Relaxed surfaces of Ba8AsP3Au4 (Pm-3m)

Miller indices refer to the conventional cell with roughly a = 7.9 Å. A slab's termination, or an adsorbate's site, needn't be the most stable one. Unless it was free, the lattice is the bulk crystal's, which may come from another functional.

A (111) slab (3 As, 12 Au, 24 Ba and 9 P atoms), relaxed in r2SCAN+rVV10 with the first 20 atoms held:
48
Lattice="11.0962 0 0 5.5481 9.6096 0 0 0 29.39" pbc="T T F"
Au 0 0 12.43
Au 5.548 0 12.43
Au 2.774 4.805 12.43
Au 8.322 4.805 12.43
Ba 2.758 1.592 13.556
Ba 8.338 1.592 13.556
Ba 5.548 6.425 13.556
Ba 11.096 6.406 13.582
As 5.548 3.203 14.695
P 11.096 3.203 14.695
P 8.322 8.008 14.695
P 13.87 8.008 14.695
Ba 0 0 15.808
Ba 8.338 4.814 15.834
Ba 13.854 4.814 15.834
Ba 11.096 9.591 15.834
Au 2.774 1.602 16.96
Au 8.322 1.602 16.96
Au 5.548 6.406 16.96
Au 11.096 6.406 16.96
Au 11.089 3.214 8.002
Au 8.328 7.997 8.002
Ba 0.159 0.092 8.964
Ba 8.414 4.858 8.967
Ba 13.798 4.709 9.078
Ba 10.977 9.595 9.078
P 8.236 1.558 10.14
P 5.467 6.354 10.14
P 2.843 1.641 10.238
As 11.165 6.446 10.184
Ba 11.062 3.177 11.317
Ba 8.282 7.992 11.317
Ba 5.577 3.22 11.362
Ba 13.912 8.032 11.373
Ba 11.067 3.203 18.008
Ba 8.308 7.983 18.008
Ba 5.585 3.224 18.104
Ba 13.889 8.019 18.067
P 13.797 4.766 19.153
P 8.407 4.854 19.245
P 11.025 9.566 19.153
As 0.076 0.044 19.313
Ba 2.915 1.683 20.308
Ba 11.213 6.474 20.308
Ba 8.159 1.524 20.419
Ba 5.399 6.303 20.419
Au 5.559 3.21 21.445
Au 13.879 8.013 21.39

A (111) slab (3 As, 12 Au, 24 Ba and 9 P atoms), relaxed in r2SCAN+rVV10 with the first 16 atoms held:
48
Lattice="11.0962 0 0 5.5481 9.6096 0 0 0 28.264" pbc="T T F"
Ba 11.096 3.221 12.43
Ba 8.338 7.999 12.43
Ba 13.854 7.999 12.43
Ba 5.548 3.203 12.456
As 0 0 13.569
P 5.548 0 13.569
P 2.774 4.805 13.569
P 8.322 4.805 13.569
Ba 2.79 1.611 14.708
Ba 8.306 1.611 14.708
Ba 5.548 6.388 14.708
Ba 11.096 6.406 14.682
Au 5.548 3.203 15.834
Au 11.096 3.203 15.834
Au 8.322 8.008 15.834
Au 13.87 8.008 15.834
Ba 2.732 1.577 8.017
Ba 8.364 1.577 8.017
Ba 11.096 6.406 8.021
Ba 5.548 6.455 8.017
As 5.548 3.203 8.767
P 11.096 3.208 8.828
P 8.326 8.006 8.828
P 13.867 8.006 8.828
Ba 0 0 10.29
Ba 8.325 4.807 10.315
Ba 13.867 4.807 10.315
Ba 11.096 9.606 10.315
Au 2.769 1.598 11.286
Au 8.328 1.598 11.286
Au 5.548 6.413 11.286
Au 11.096 6.406 11.278
Ba 5.548 0.026 17.018
Ba 2.796 4.792 17.018
Ba 8.3 4.792 17.018
Ba 0 0 17.054
P 2.773 1.601 17.901
P 8.323 1.601 17.901
P 5.548 6.408 17.901
As 11.096 6.406 17.958
Ba 11.096 3.178 19.439
Ba 8.3 8.021 19.439
Ba 13.892 8.021 19.439
Ba 5.548 3.203 19.459
Au 0 0 20.308
Au 8.33 4.81 20.252
Au 13.862 4.81 20.252
Au 11.096 9.6 20.252

A (110) slab (2 As, 8 Au, 16 Ba and 6 P atoms), relaxed in r2SCAN+rVV10 with the first 16 atoms held:
32
Lattice="7.8462 0 0 0 11.0962 0 0 0 24.138" pbc="T T F"
As 0 0 10.69
Au 3.923 0 10.69
Ba 1.973 2.79 10.69
Ba 5.873 2.79 10.69
P 0 5.548 10.69
Au 3.923 5.548 10.69
Ba 1.973 8.306 10.69
Ba 5.873 8.306 10.69
Ba 1.973 5.548 13.448
Ba 5.873 5.548 13.448
Ba 1.973 0 13.48
Ba 5.873 0 13.48
Au 0 2.774 13.464
P 3.923 2.774 13.464
Au 0 8.322 13.464
P 3.923 8.322 13.464
Ba 2.047 0 7.956
Ba 5.799 0 7.956
Au 0 2.764 7.96
Ba 2.024 5.548 7.974
Ba 5.823 5.548 7.974
Au 0 8.332 7.96
P 3.923 2.782 8.083
P 3.923 8.315 8.083
P 0 0 16.06
As 0 5.548 16.148
Au 3.923 0 16.228
Ba 1.907 2.75 16.175
Ba 5.939 2.75 16.175
Au 3.923 5.548 16.182
Ba 1.907 8.346 16.175
Ba 5.939 8.346 16.175

A (211) slab (4 As, 16 Au, 32 Ba and 12 P atoms), relaxed in r2SCAN+rVV10 with the first 24 atoms held:
64
Lattice="11.0962 0 0 0 13.59 0 0 0 28.6311" pbc="T T F"
P 2.774 0 12.723
P 8.322 0 12.723
Ba 2.758 3.391 12.714
Ba 8.338 3.391 12.714
Au 2.774 6.795 12.723
Au 8.322 6.795 12.723
Ba 2.79 10.199 12.732
Ba 8.306 10.199 12.732
Ba 0 1.139 14.306
Ba 5.548 1.113 14.325
P 0 4.53 14.325
As 5.548 4.53 14.325
Ba 0 7.921 14.343
Ba 5.548 7.947 14.325
Au 0 11.325 14.325
Au 5.548 11.325 14.325
Au 2.774 2.265 15.926
Au 8.322 2.265 15.926
Ba 2.758 5.669 15.935
Ba 8.338 5.669 15.935
P 2.774 9.06 15.926
P 8.322 9.06 15.926
Ba 2.79 12.451 15.917
Ba 8.306 12.451 15.917
Au 0 7.609 7.788
Ba 0 3.977 7.887
Ba 0 11.105 7.88
P 0 0.622 8.211
Ba 2.743 1.355 9.468
Ba 8.353 1.355 9.468
Ba 2.776 7.943 9.538
Ba 8.32 7.943 9.538
P 2.59 4.649 9.649
P 8.506 4.649 9.649
Au 2.719 11.433 9.574
Au 8.377 11.433 9.574
Au 0 2.415 10.93
Ba 5.548 5.399 10.908
As 0 9.282 10.989
Au 5.548 1.996 11.149
P 5.548 8.879 11.121
Ba 5.548 12.207 11.142
Ba 0 12.7 11.242
Ba 0 5.746 11.299
Ba 5.548 3.271 17.39
Ba 5.548 9.98 17.417
Au 0 7.055 17.523
Ba 0 10.408 17.483
As 0 0.182 17.566
P 5.548 13.376 17.635
Ba 0 3.67 17.728
Au 5.548 6.632 17.688
P 2.964 4.413 18.994
P 8.132 4.413 18.994
Ba 2.834 1.119 19.104
Ba 8.262 1.119 19.104
Au 2.82 11.222 19.067
Au 8.276 11.222 19.067
Ba 2.809 7.7 19.17
Ba 8.287 7.7 19.17
As 5.548 8.484 20.565
Ba 5.548 11.67 20.724
Ba 5.548 5.087 20.777
Au 5.548 1.52 20.922

A (221) slab (4 As, 16 Au, 32 Ba and 12 P atoms), relaxed in r2SCAN+rVV10 with the first 28 atoms held:
64
Lattice="11.0962 0 0 5.5481 16.6443 0 0 0 26.2766" pbc="T T F"
Au 0 0 11.18
Au 5.548 0 11.18
P 2.774 8.322 11.18
P 8.322 8.322 11.18
Ba 2.79 1.839 11.831
Ba 8.306 1.839 11.831
Ba 5.548 10.156 11.846
Ba 11.096 10.166 11.816
P 5.548 3.699 12.488
As 11.096 3.699 12.488
Au 8.322 12.021 12.488
Au 13.87 12.021 12.488
Ba 2.79 5.559 13.146
Ba 8.306 5.559 13.146
Ba 11.096 13.886 13.131
Ba 5.548 13.876 13.161
Au 5.548 7.397 13.796
Au 11.096 7.397 13.796
P 8.322 15.72 13.796
P 13.87 15.72 13.796
Ba 5.548 0.919 14.431
Ba 8.306 9.236 14.446
Ba 13.886 9.236 14.446
Ba 11.096 0.909 14.461
Au 2.774 2.774 15.104
Au 8.322 2.774 15.104
P 5.548 11.096 15.104
As 11.096 11.096 15.104
Ba 5.548 15.644 8.021
Ba 11.096 15.588 8.045
Au 11.096 9.306 8.526
Au 5.548 9.348 8.582
P 2.783 0.637 8.673
P 8.313 0.637 8.673
Ba 5.548 2.628 9.237
Ba 11.096 2.615 9.212
Ba 8.346 10.892 9.186
Ba 13.846 10.892 9.186
As 5.548 12.955 9.79
P 11.096 12.985 9.849
Au 2.764 4.573 9.913
Au 8.332 4.573 9.913
Ba 5.548 6.662 10.391
Ba 11.096 6.669 10.401
Ba 8.333 14.734 10.691
Ba 13.859 14.734 10.691
Ba 5.548 4.696 15.597
Ba 11.096 4.704 15.613
Ba 8.284 12.778 15.875
Ba 13.909 12.778 15.875
P 2.776 6.435 16.438
P 8.321 6.435 16.438
Au 5.548 14.845 16.401
Au 11.096 14.841 16.364
Ba 2.763 0.148 17.045
Ba 8.333 0.148 17.045
Ba 5.548 8.522 17.1
Ba 11.096 8.455 17.111
P 11.096 2.143 17.606
As 5.548 2.116 17.695
Au 8.339 10.089 17.695
Au 13.854 10.089 17.695
Ba 2.733 3.845 18.248
Ba 8.363 3.845 18.248

A (321) slab (5 As, 20 Au, 40 Ba and 15 P atoms), relaxed in r2SCAN+rVV10 with the first 24 atoms held:
80
Lattice="13.59 0 0 4.53 16.9498 0 0 0 26.3089" pbc="T T F"
Au 2.265 3.027 12.112
Ba 5.669 3.03 12.094
P 9.06 3.027 12.112
Ba 12.451 3.023 12.13
P 4.53 11.502 12.112
Ba 7.921 11.519 12.106
Au 11.325 11.502 12.112
Ba 14.729 11.484 12.118
Ba 7.921 16.936 13.148
P 0 0 13.16
Au 6.795 0 13.16
Ba 10.199 0.014 13.172
Au 2.265 8.475 13.16
Ba 5.643 8.475 13.16
As 9.06 8.475 13.16
Ba 12.477 8.475 13.16
Au 6.795 5.448 14.209
Ba 10.199 5.431 14.215
P 13.59 5.448 14.209
Ba 3.391 5.465 14.203
Ba 5.669 13.926 14.191
P 9.06 13.923 14.209
Ba 12.451 13.92 14.227
Au 15.855 13.923 14.209
Au 12.026 15.191 7.692
Ba 15.591 15.098 7.848
Ba 8.357 15.169 7.945
P 5.077 14.97 8.217
Au 7.164 3.654 8.889
Ba 5.886 12.089 8.922
Ba 12.519 12.188 8.932
Ba 3.556 3.654 9.031
Ba 10.677 3.652 9
Au 15.959 12.104 9.025
P 9.212 12.249 9.129
As 13.866 3.62 9.174
Ba 7.761 0.591 9.949
Ba 1.052 0.584 9.974
P 4.49 0.621 10.024
Au 11.101 0.572 10.007
Au 6.79 9.059 10.041
Ba 10.244 9.231 9.965
Ba 3.309 9.037 10.064
P 13.545 9.272 10.162
Au 6.86 14.55 10.89
As 13.738 14.576 10.902
Au 10.946 6.133 11.049
Ba 14.434 6.178 10.975
Ba 7.607 6.014 11.094
P 4.264 6.063 11.051
Ba 17.145 14.45 11.187
Ba 10.202 14.515 11.216
Ba 3.361 10.898 15.124
Ba 1.393 2.46 15.215
Ba 10.079 11 15.154
As 4.779 2.421 15.306
Au 11.668 2.375 15.302
Ba 8.225 2.315 15.369
Au 6.727 10.88 15.403
P 13.447 10.85 15.408
P 13.64 16.159 16.153
P 4.573 7.861 16.298
Au 11.537 7.894 16.308
Ba 16.939 16.225 16.316
Au 6.81 16.359 16.274
Ba 10.298 16.353 16.253
Ba 8.022 7.885 16.377
Ba 14.87 7.897 16.368
P 8.773 4.881 17.056
Ba 5.549 4.883 17.316
As 4.383 13.197 17.27
Au 11.223 13.324 17.332
Au 1.852 4.83 17.415
Ba 11.874 4.84 17.383
Ba 14.62 13.219 17.361
Ba 7.743 13.319 17.396
P 8.58 10.441 18.125
Ba 5.297 10.216 18.389
Ba 11.666 10.315 18.446
Au 15.204 10.235 18.621

A (211) slab (8 As, 32 Au, 64 Ba and 24 P atoms), relaxed in r2SCAN+rVV10 with the first 48 atoms held:
128
Lattice="13.59 0 0 0 22.1924 0 0 0 28.6494" pbc="T T F"
P 0 2.774 12.723
Ba 3.391 2.758 12.714
Au 6.795 2.774 12.723
Ba 10.199 2.79 12.732
P 0 8.322 12.723
Ba 3.391 8.338 12.714
Au 6.795 8.322 12.723
Ba 10.199 8.306 12.732
P 0 13.87 12.723
Ba 3.391 13.854 12.714
Au 6.795 13.87 12.723
Ba 10.199 13.886 12.732
P 0 19.418 12.723
Ba 3.391 19.434 12.714
Au 6.795 19.418 12.723
Ba 10.199 19.403 12.732
Ba 1.139 0 14.306
P 4.53 0 14.325
Ba 7.921 0 14.343
Au 11.325 0 14.325
Ba 1.113 5.548 14.325
As 4.53 5.548 14.325
Ba 7.947 5.548 14.325
Au 11.325 5.548 14.325
Ba 1.139 11.096 14.306
P 4.53 11.096 14.325
Ba 7.921 11.096 14.343
Au 11.325 11.096 14.325
Ba 1.113 16.644 14.325
As 4.53 16.644 14.325
Ba 7.947 16.644 14.325
Au 11.325 16.644 14.325
Au 2.265 2.774 15.926
Ba 5.669 2.758 15.935
P 9.06 2.774 15.926
Ba 12.451 2.79 15.917
Au 2.265 8.322 15.926
Ba 5.669 8.338 15.935
P 9.06 8.322 15.926
Ba 12.451 8.306 15.917
Au 2.265 13.87 15.926
Ba 5.669 13.854 15.935
P 9.06 13.87 15.926
Ba 12.451 13.886 15.917
Au 2.265 19.418 15.926
Ba 5.669 19.434 15.935
P 9.06 19.418 15.926
Ba 12.451 19.403 15.917
Au 7.384 5.559 7.79
Au 7.465 22.166 7.795
Ba 3.811 0.046 7.914
Ba 3.813 5.499 7.911
Ba 10.874 5.574 7.946
Ba 11.021 22.168 7.882
As 0.463 5.627 8.089
P 0.517 22.109 8.228
Ba 7.822 2.77 9.448
Au 11.705 13.869 9.437
Ba 1.098 2.769 9.461
P 4.547 2.77 9.525
Au 11.18 2.762 9.543
Ba 1.334 8.321 9.476
Ba 1.686 13.891 9.459
Ba 1.325 19.41 9.465
Ba 7.925 19.422 9.542
Ba 7.922 8.27 9.557
Au 11.394 8.298 9.593
Ba 8.005 13.928 9.605
Au 11.393 19.453 9.58
P 4.617 19.641 9.642
P 4.621 8.099 9.652
P 4.757 13.882 9.783
As 9.229 0.002 11.004
P 9.231 5.536 11.021
Au 2.374 5.563 10.983
Ba 5.452 11.041 10.994
Ba 5.459 16.716 10.981
Au 2.353 22.177 10.951
Au 2.018 11.134 11.104
As 8.933 11.111 11.077
Ba 12.271 11.137 11.148
Au 2.005 16.617 11.14
P 8.929 16.648 11.124
Ba 12.229 16.607 11.125
Ba 5.688 0.025 11.241
Ba 5.745 5.512 11.19
Ba 12.635 5.568 11.229
Ba 12.655 22.171 11.242
Ba 3.372 11.121 17.409
Ba 9.995 11.075 17.407
Ba 10.015 16.664 17.421
Au 7.042 0.038 17.546
Ba 10.379 0.041 17.501
Au 7.055 5.521 17.509
Ba 10.421 5.511 17.524
P 0.131 5.552 17.525
Ba 3.315 16.608 17.46
As 0.127 0.015 17.573
As 13.421 11.098 17.645
P 13.419 16.632 17.628
Ba 3.601 5.62 17.669
Au 6.707 11.08 17.698
Au 6.686 16.66 17.666
Ba 3.608 22.137 17.655
P 4.303 2.786 18.866
Ba 1.055 2.832 19.045
P 4.443 8.544 19.007
P 4.439 19.195 18.997
Ba 1.135 8.326 19.107
Au 11.257 8.357 19.07
P 4.513 13.866 19.125
Au 11.47 13.858 19.107
Ba 1.138 19.367 19.093
Au 11.256 19.394 19.057
Ba 7.374 2.795 19.191
Au 10.945 2.773 19.212
Ba 7.735 8.314 19.185
Ba 1.238 13.866 19.201
Ba 7.962 13.865 19.189
Ba 7.726 19.418 19.173
P 8.543 11.013 20.421
As 8.597 16.723 20.56
Ba 5.249 11.142 20.736
Ba 5.247 16.595 20.738
Ba 11.776 16.67 20.704
Ba 11.629 11.072 20.767
Au 1.595 11.07 20.854
Au 1.676 16.655 20.86

A (110) slab (4 As, 16 Au, 32 Ba and 12 P atoms), relaxed in r2SCAN+rVV10 with the first 16 atoms held:
64
Lattice="11.0962 0 0 0 15.6924 0 0 0 26.9279" pbc="T T F"
Ba 5.548 1.973 13.448
Ba 5.548 5.873 13.448
Ba 5.548 9.819 13.448
Ba 5.548 13.72 13.448
Au 2.774 0 13.464
Au 8.322 0 13.464
Ba 0 1.973 13.48
P 2.774 3.923 13.464
P 8.322 3.923 13.464
Ba 0 5.873 13.48
Au 2.774 7.846 13.464
Au 8.322 7.846 13.464
Ba 0 9.819 13.48
P 2.774 11.769 13.464
P 8.322 11.769 13.464
Ba 0 13.72 13.48
Au 2.759 15.605 7.936
Au 8.337 15.605 7.936
Ba 0 9.931 7.997
Ba 5.548 9.899 8.026
Ba 0 13.879 7.96
Ba 5.548 13.941 8
P 2.781 11.626 8.108
P 8.315 11.626 8.108
Ba 2.808 1.824 10.551
Ba 8.288 1.824 10.551
As 0 7.882 10.56
P 5.548 7.911 10.597
Au 0 11.824 10.638
Au 5.548 11.824 10.622
Au 0 3.919 10.725
Au 5.548 3.926 10.694
Ba 2.799 5.973 10.721
Ba 8.297 5.973 10.721
Ba 2.786 13.671 10.703
Ba 8.31 13.671 10.703
Ba 2.787 9.891 10.842
Ba 8.31 9.891 10.842
As 0 15.642 10.783
P 5.548 15.621 10.819
Ba 2.762 2.045 16.085
Ba 8.335 2.045 16.085
P 0 7.775 16.109
As 5.548 7.796 16.145
Ba 2.762 5.825 16.225
Ba 8.334 5.825 16.225
Au 0 11.772 16.233
Au 5.548 11.765 16.203
Ba 2.749 13.82 16.207
Ba 8.347 13.82 16.207
P 0 0.065 16.331
Au 0 3.978 16.306
Au 5.548 3.978 16.29
As 5.548 0.036 16.368
Ba 2.74 9.67 16.377
Ba 8.356 9.67 16.377
P 2.767 3.78 18.82
P 8.329 3.78 18.82
Ba 0 2.052 18.901
Ba 5.548 2.085 18.931
Ba 0 6.094 18.928
Ba 5.548 6.033 18.968
Au 2.789 7.759 18.992
Au 8.307 7.759 18.992
